Relaxed point defects in Zr5Al2C3 (R-3m)

Each is one defect in a periodic cell, named by the atoms that it adds and removes. Nearby atoms may have rearranged, and its site needn't be the most stable one. Unless it was free, the lattice is the bulk crystal's, which may come from another functional.

One Zr vacancy (Al18C27Zr44), relaxed in r2SCAN:
89
Lattice="-3.3294 3.8444 17.253 -8.3235 -4.8055 17.253 -1.6647 -0.9611 34.5061" pbc="T T T"
Zr -3.351 -1.934 7.292
Zr -1.631 0.941 7.409
C -1.761 -1.017 8.528
Al -3.43 -1.98 12.273
Al -2.357 1.36 12.3
Zr -4.993 -2.883 14.674
Zr -3.34 -0.007 14.678
C -1.639 -0.946 15.819
C -3.342 1.929 15.849
C -6.658 -3.844 15.877
C -4.995 -0.961 15.877
Zr -6.661 -1.92 17.271
Zr -3.328 -1.921 17.267
C -4.995 -2.884 18.665
C -3.33 0.003 18.667
Zr -6.659 -3.844 19.858
Zr -4.99 -0.963 19.857
Zr -1.666 -0.962 19.853
Zr -3.328 1.92 19.857
Al -6.606 -1.951 22.246
Al -3.328 -1.922 22.24
Al -4.937 0.931 22.249
Al -8.324 -4.806 22.257
Zr -8.325 -0.94 24.55
Zr -4.971 -0.975 24.629
Zr -1.69 -0.976 24.632
Zr -6.694 -3.865 24.665
Zr -3.33 1.961 24.662
C -8.324 -2.772 25.785
C -6.655 -0.003 25.845
C -5.014 -2.895 25.903
C -3.33 0.021 25.905
Zr -6.692 -1.905 27.118
Zr -5.025 0.982 27.116
Zr -3.332 -1.924 27.252
Al -8.327 -0.84 29.527
Al -5.295 -0.781 29.525
Al -5.938 -3.428 29.556
Al -3.33 1.123 29.553
Zr -8.322 -4.805 31.831
Zr -3.332 -1.924 31.807
Zr -9.987 -1.909 31.932
Zr -6.659 -1.909 31.931
Zr -5.005 0.956 31.931
C -8.323 -2.913 33.073
C -4.983 -2.877 33.106
C -6.659 -0.001 33.13
C -3.33 -0.014 33.102
Zr -9.985 -3.846 34.502
Zr -6.66 -3.845 34.507
Zr -8.323 -0.964 34.524
Zr -4.986 -0.967 34.504
Zr -1.674 -0.967 34.502
C -8.322 -4.805 35.925
C -9.989 -1.923 35.928
C -6.657 -1.924 35.936
C -3.33 -1.923 35.931
C -4.992 0.959 35.92
Zr -8.328 -2.885 37.119
Zr -4.991 -2.882 37.124
Zr -6.658 0.004 37.11
Zr -3.331 0.003 37.11
Al -10.035 -3.882 39.501
Al -6.671 -3.851 39.454
Al -8.322 -0.901 39.499
Al -4.992 -0.896 39.502
Zr -8.306 -2.895 41.803
Zr -6.66 0.027 41.882
C -9.892 -1.978 43.038
C -8.329 -4.809 43.099
C -6.659 -1.917 43.099
C -4.976 0.95 43.158
Zr -9.96 -3.823 44.37
Zr -6.659 -3.844 44.366
Zr -8.325 -0.998 44.371
Zr -4.992 -0.998 44.369
Al -9.696 -5.598 46.776
Al -8.221 -2.947 46.78
Al -6.653 -0.35 46.778
Zr -9.977 -3.85 49.185
Zr -8.312 -0.968 49.184
C -10.014 -1.907 50.326
Zr -11.653 -2.88 51.755
Zr -6.66 0.01 51.757
C -9.989 -3.845 53.181
C -8.324 -0.958 53.189
Zr -9.992 -1.926 54.372
Al -11.709 -2.905 56.754
Zr -11.62 -2.869 61.623
